Relaxed crystal structures

CeNiBi (F-43m), relaxed in r2SCAN:
{"group": "F-43m", "cell": {"a": 6.624}, "sites": [["Ce", "4a", 0, 0, 0], ["Ni", "4c", 0.25, 0.25, 0.25], ["Bi", "4b", 0.5, 0.5, 0.5]]}

CePtSb (F-43m), relaxed in r2SCAN:
{"group": "F-43m", "cell": {"a": 6.761}, "sites": [["Ce", "4a", 0, 0, 0], ["Pt", "4c", 0.25, 0.25, 0.25], ["Sb", "4b", 0.5, 0.5, 0.5]]}

ScPdSb (P63/mmc), relaxed in r2SCAN:
{"group": "P6_3/mmc", "cell": {"a": 4.482, "c": 7.024}, "sites": [["Sc", "2a", 0, 0, 0], ["Pd", "2c", "1/3", "2/3", 0.25], ["Sb", "2d", "1/3", "2/3", 0.75]]}

ScPdBi (F-43m), relaxed in SCAN:
{"group": "F-43m", "cell": {"a": 6.431}, "sites": [["Sc", "4a", 0, 0, 0], ["Pd", "4c", 0.25, 0.25, 0.25], ["Bi", "4b", 0.5, 0.5, 0.5]]}

ScPdBi (P63/mmc), relaxed in r2SCAN:
{"group": "P6_3/mmc", "cell": {"a": 4.723, "c": 6.482}, "sites": [["Sc", "2a", 0, 0, 0], ["Pd", "2c", "1/3", "2/3", 0.25], ["Bi", "2d", "1/3", "2/3", 0.75]]}

ScPdBi (P63/mmc), relaxed in r2SCAN:
{"group": "P6_3/mmc", "cell": {"a": 4.672, "c": 6.736}, "sites": [["Bi", "2a", 0, 0, 0], ["Pd", "2c", "1/3", "2/3", 0.25], ["Sc", "2d", "1/3", "2/3", 0.75]]}

CeNiSb (F-43m), relaxed in r2SCAN:
{"group": "F-43m", "cell": {"a": 6.507}, "sites": [["Ce", "4a", 0, 0, 0], ["Ni", "4c", 0.25, 0.25, 0.25], ["Sb", "4b", 0.5, 0.5, 0.5]]}
